Relaxed crystal structures

Ba3MgTiWO9 (P63mc), relaxed in r2SCAN:
{"group": "P6_3mc", "cell": {"a": 5.801, "c": 14.179}, "sites": [["Ba", "2a", 0, 0, 0], ["Ba", "2b", "1/3", "2/3", 0.146], ["Ba", "2b", "1/3", "2/3", 0.8378], ["Mg", "2a", 0, 0, 0.2429], ["Ti", "2b", "1/3", "2/3", 0.6018], ["W", "2b", "1/3", "2/3", 0.4003], ["O", "6c", 0.1711, 0.8289, 0.6611], ["O", "6c", 0.1737, 0.8263, 0.331], ["O", "6c", 0.4825, 0.5175, 0.4907]]}

Ba2CuWO6 (I4/mmm), relaxed in r2SCAN:
{"group": "I4/mmm", "cell": {"a": 5.539, "c": 8.792}, "sites": [["Ba", "4d", 0, 0.5, 0.25], ["Cu", "2a", 0, 0, 0], ["W", "2b", 0, 0, 0.5], ["O", "4e", 0, 0, 0.2824], ["O", "8h", 0.2535, 0.2535, 0]]}

Ag2WO4 (Pnnm), relaxed in r2SCAN:
{"group": "Pnnm", "cell": {"a": 6.169, "b": 10.136, "c": 12.126}, "sites": [["Ag", "2a", 0, 0, 0], ["Ag", "2c", 0, 0.5, 0], ["Ag", "4e", 0, 0, 0.2819], ["Ag", "8h", 0.0117, 0.2455, 0.1491], ["W", "4f", 0, 0.5, 0.3558], ["W", "4g", 0.4858, 0.7262, 0], ["O", "4g", 0.296, 0.3896, 0], ["O", "4g", 0.3391, 0.916, 0], ["O", "8h", 0.1655, 0.6535, 0.3896], ["O", "8h", 0.1823, 0.1748, 0.3867], ["O", "8h", 0.1857, 0.4228, 0.2637]]}

Ag2WO4 (P21/c), no spin, relaxed in r2SCAN:
{"group": "P2_1/n", "cell": {"a": 6.107, "b": 10.253, "c": 12.109, "beta": 91.19}, "sites": [["Ag", "2a", 0, 0, 0], ["Ag", "2c", 0, 0.5, 0], ["Ag", "4e", 0.0127, -0.0337, 0.2975], ["Ag", "4e", 0.0207, 0.2351, 0.1596], ["Ag", "4e", 0.0065, 0.2535, 0.85], ["W", "4e", -0.0204, 0.5089, 0.3551], ["W", "4e", 0.4856, 0.73, 0.0133], ["O", "4e", 0.2928, 0.3841, -0.0131], ["O", "4e", 0.3387, 0.9171, 0.0113], ["O", "4e", 0.1447, 0.6599, 0.3902], ["O", "4e", 0.1845, 0.6456, 0.6114], ["O", "4e", 0.1641, 0.1856, 0.3653], ["O", "4e", 0.2014, 0.1693, 0.5912], ["O", "4e", 0.145, 0.4431, 0.2502], ["O", "4e", 0.2354, 0.4132, 0.722]]}

Ba2FeWO8 (I-4), relaxed in r2SCAN:
{"group": "I-4", "cell": {"a": 5.498, "c": 12.944}, "sites": [["W", "2a", 0, 0, 0], ["Fe", "2c", 0, 0.5, 0.25], ["Ba", "2b", 0, 0, 0.5], ["Ba", "2d", 0, 0.5, 0.75], ["O", "8g", 0.2481, 0.1064, 0.0758], ["O", "8g", 0.8956, 0.7225, 0.3222]]}

Ba2MnWO8 (I-4), relaxed in r2SCAN:
{"group": "I-4", "cell": {"a": 5.505, "c": 12.939}, "sites": [["W", "2a", 0, 0, 0], ["Mn", "2c", 0, 0.5, 0.25], ["Ba", "2b", 0, 0, 0.5], ["Ba", "2d", 0, 0.5, 0.75], ["O", "8g", 0.2474, 0.1063, 0.076], ["O", "8g", 0.8968, 0.725, 0.321]]}

Sr2CrWO8 (I-4), relaxed in r2SCAN:
{"group": "I-4", "cell": {"a": 5.33, "c": 12.11}, "sites": [["W", "2a", 0, 0, 0], ["Cr", "2c", 0, 0.5, 0.25], ["Sr", "2b", 0, 0, 0.5], ["Sr", "2d", 0, 0.5, 0.75], ["O", "8g", 0.2504, 0.1267, 0.0799], ["O", "8g", 0.8748, 0.7225, 0.3267]]}

Cu2WMoO8 (P-1), relaxed in r2SCAN:
{"group": "P-1", "cell": {"a": 9.465, "b": 5.878, "c": 4.868, "alpha": 91.81, "beta": 93.07, "gamma": 81.25}, "sites": [["Cu", "2i", 0.2455, 0.6498, 0.2488], ["Cu", "2i", 0.7456, 0.6594, 0.2475], ["W", "2i", 0.0122, 0.1722, 0.2546], ["Mo", "2i", 0.517, 0.1753, 0.2567], ["O", "2i", 0.1255, 0.3489, 0.4296], ["O", "2i", 0.6256, 0.3556, 0.4317], ["O", "2i", 0.1069, 0.8771, 0.4291], ["O", "2i", 0.6058, 0.8797, 0.4262], ["O", "2i", 0.3664, 0.3768, 0.0972], ["O", "2i", 0.8673, 0.3831, 0.0961], ["O", "2i", 0.3905, 0.9068, 0.0453], ["O", "2i", 0.8916, 0.9127, 0.0519]]}

Cu2WMoO8 (P-1), relaxed in PBEsol:
{"group": "P-1", "cell": {"a": 9.41, "b": 5.89, "c": 4.859, "alpha": 92.46, "beta": 93.35, "gamma": 81.22}, "sites": [["Cu", "2i", 0.2464, 0.6503, 0.2515], ["Cu", "2i", 0.7452, 0.6579, 0.2509], ["W", "2i", 0.0104, 0.1703, 0.2539], ["Mo", "2i", 0.5148, 0.1725, 0.2551], ["O", "2i", 0.1255, 0.3477, 0.4316], ["O", "2i", 0.6251, 0.3535, 0.4329], ["O", "2i", 0.1073, 0.877, 0.4286], ["O", "2i", 0.6056, 0.8789, 0.4263], ["O", "2i", 0.3651, 0.3772, 0.0954], ["O", "2i", 0.8655, 0.383, 0.0946], ["O", "2i", 0.3901, 0.9113, 0.0476], ["O", "2i", 0.8911, 0.9152, 0.0536]]}

CuMgWMoO8 (P-1), relaxed in r2SCAN:
{"group": "P-1", "cell": {"a": 9.371, "b": 5.751, "c": 4.891, "alpha": 89.86, "beta": 91.61, "gamma": 85.2}, "sites": [["Cu", "2i", 0.2488, 0.6573, 0.2497], ["Mg", "2i", 0.7502, 0.6747, 0.236], ["W", "2i", 0.0065, 0.1776, 0.2501], ["Mo", "2i", 0.5174, 0.1836, 0.2582], ["O", "2i", 0.121, 0.3624, 0.4172], ["O", "2i", 0.6344, 0.3753, 0.416], ["O", "2i", 0.1089, 0.8846, 0.4306], ["O", "2i", 0.605, 0.8867, 0.4311], ["O", "2i", 0.3717, 0.3784, 0.1095], ["O", "2i", 0.8666, 0.3755, 0.0879], ["O", "2i", 0.3895, 0.8988, 0.0459], ["O", "2i", 0.8908, 0.8954, 0.0604]]}

Cu2WMoO8 (P1), relaxed in r2SCAN:
{"group": "P1", "cell": {"a": 4.73, "b": 5.875, "c": 4.867, "alpha": 91.81, "beta": 93.01, "gamma": 81.33}, "sites": [["Cu", "1a", 0.491, 0.655, 0.248], ["Cu", "1a", 0.5079, 0.3449, 0.7521], ["W", "1a", 0.0302, 0.1747, 0.2554], ["Mo", "1a", 0.9722, 0.8271, 0.7444], ["O", "1a", 0.2521, 0.3562, 0.4293], ["O", "1a", 0.7503, 0.6515, 0.5683], ["O", "1a", 0.214, 0.8809, 0.4249], ["O", "1a", 0.788, 0.124, 0.5695], ["O", "1a", 0.7346, 0.3828, 0.095], ["O", "1a", 0.2674, 0.623, 0.9017], ["O", "1a", 0.7849, 0.9137, 0.047], ["O", "1a", 0.2207, 0.0943, 0.949]]}

Cu2WMoO8 (C2/m), relaxed in r2SCAN:
{"group": "C2/m", "cell": {"a": 10.394, "b": 9.501, "c": 6.803, "beta": 107.55}, "sites": [["Cu", "4g", 0, 0.6804, 0], ["Cu", "4i", 0.3034, 0, 0.6505], ["W", "4h", 0, 0.7524, 0.5], ["Mo", "4i", 0.2318, 0, 0.1021], ["O", "8j", 0.5307, 0.1548, 0.2875], ["O", "4i", 0.3525, 0, 0.9495], ["O", "8j", 0.6346, 0.3496, 0.0382], ["O", "4i", 0.3097, 0, 0.3746], ["O", "8j", 0.6421, 0.3573, 0.602]]}
